Relaxed crystal structures

FeCuSb (P4/nmm), relaxed in PBE:
{"group": "P4/nmm", "origin": 2, "cell": {"a": 3.913, "c": 6.328}, "sites": [["Fe", "2a", 0.75, 0.25, 0], ["Sb", "2c", 0.25, 0.25, 0.2998], ["Cu", "2c", 0.25, 0.25, 0.7262]]}
